Relaxed crystal structures

LiTaO2 (P-6m2), relaxed in r2SCAN:
{"group": "P-6m2", "cell": {"a": 2.89, "c": 15.873}, "sites": [["Li", "1a", 0, 0, 0], ["Li", "2g", 0, 0, 0.335], ["Ta", "2i", "2/3", "1/3", 0.17], ["Ta", "1d", "1/3", "2/3", 0.5], ["O", "2h", "1/3", "2/3", 0.086], ["O", "2h", "1/3", "2/3", 0.254], ["O", "2i", "2/3", "1/3", 0.4159]]}

LiTa7O12 (P-31m), relaxed in r2SCAN:
{"group": "P-31m", "cell": {"a": 5.046, "c": 10.468}, "sites": [["Ta", "1a", 0, 0, 0], ["Li", "1b", 0, 0, 0.5], ["Ta", "6k", 0.6625, 0, 0.2455], ["O", "6k", 0.3275, 0, 0.1149], ["O", "6k", 0.3247, 0, 0.3625]]}

LiTaO3 (P-1), relaxed in r2SCAN:
{"group": "P-1", "cell": {"a": 5.341, "b": 5.229, "c": 5.353, "alpha": 99.02, "beta": 65.03, "gamma": 120.66}, "sites": [["Li", "2i", 0.8156, 0.9638, 0.3665], ["Ta", "2i", 0.3168, 0.6569, 0.0297], ["O", "2i", 0.8941, 0.3342, 0.2118], ["O", "2i", 0.5389, 0.6184, 0.2166], ["O", "2i", 0.2754, -0.0122, 0.2362]]}

LiTaO3 (Pnna), relaxed in r2SCAN:
{"group": "Pnna", "cell": {"a": 5.189, "b": 4.955, "c": 8.6}, "sites": [["Li", "4c", 0.25, 0, 0.6846], ["Ta", "4c", 0.25, 0, 0.0954], ["O", "4d", 0.1039, 0.25, 0.25], ["O", "8e", 0.5751, 0.2043, 0.0786]]}

Li3Ta3O8 (R-3m), relaxed in r2SCAN:
{"group": "R-3m", "cell": {"a": 6.048, "c": 14.855}, "sites": [["Li", "3a", 0, 0, 0], ["Li", "6c", 0, 0, 0.3801], ["Ta", "9d", 0.5, 0, 0.5], ["O", "6c", 0, 0, 0.2428], ["O", "18h", 0.1532, 0.8468, 0.0915]]}

LiTaO2 (R-3m), relaxed in r2SCAN:
{"group": "R-3m", "cell": {"a": 2.881, "c": 31.985}, "sites": [["Li", "3a", 0, 0, 0], ["Li", "3b", 0, 0, 0.5], ["Ta", "6c", 0, 0, 0.4153], ["O", "6c", 0, 0, 0.2932], ["O", "6c", 0, 0, 0.2093]]}

LiTaO2 (R3m), relaxed in r2SCAN:
{"group": "R3m", "cell": {"a": 2.903, "c": 32.45}, "sites": [["Li", "3a", 0, 0, 0], ["Li", "3a", 0, 0, 0.1607], ["Ta", "3a", 0, 0, 0.4172], ["Ta", "3a", 0, 0, 0.5889], ["O", "3a", 0, 0, 0.2974], ["O", "3a", 0, 0, 0.7104], ["O", "3a", 0, 0, 0.216], ["O", "3a", 0, 0, 0.7924]]}

Ta2O5 (C2/c), relaxed in PBEsol:
{"group": "C2/c", "cell": {"a": 12.82, "b": 4.869, "c": 5.525, "beta": 103.69}, "sites": [["Ta", "8f", 0.1406, 0.2453, 0.2675], ["O", "4e", 0, 0.1031, 0.25], ["O", "8f", 0.1108, 0.4472, 0.9775], ["O", "8f", 0.2949, 0.4291, 0.372]]}

LiTaO2 (R3m), relaxed in PBEsol:
{"group": "R3m", "cell": {"a": 2.877, "c": 15.931}, "sites": [["Li", "3a", 0, 0, 0], ["Ta", "3a", 0, 0, 0.1717], ["O", "3a", 0, 0, 0.4214], ["O", "3a", 0, 0, 0.5891]]}

Li4Ta4O9 (P-31m), relaxed in r2SCAN:
{"group": "P-31m", "cell": {"a": 5.058, "c": 30.652}, "sites": [["Li", "1a", 0, 0, 0], ["Li", "2e", 0, 0, 0.1454], ["Li", "4h", "1/3", "2/3", 0.1639], ["Li", "2e", 0, 0, 0.3299], ["Li", "4h", "1/3", "2/3", 0.3296], ["Li", "1b", 0, 0, 0.5], ["Li", "2d", "1/3", "2/3", 0.5], ["Ta", "4h", "1/3", "2/3", 0.0749], ["Ta", "6k", 0.6676, 0, 0.2446], ["Ta", "6k", 0.3334, 0, 0.4149], ["O", "6k", 0.3477, 0, 0.0421], ["O", "6k", 0.6213, 0, 0.1156], ["O", "6k", 0.3338, 0, 0.2014], ["O", "6k", 0.3336, 0, 0.2879], ["O", "6k", 0.6667, 0, 0.3716], ["O", "6k", 0.6667, 0, 0.4581]]}
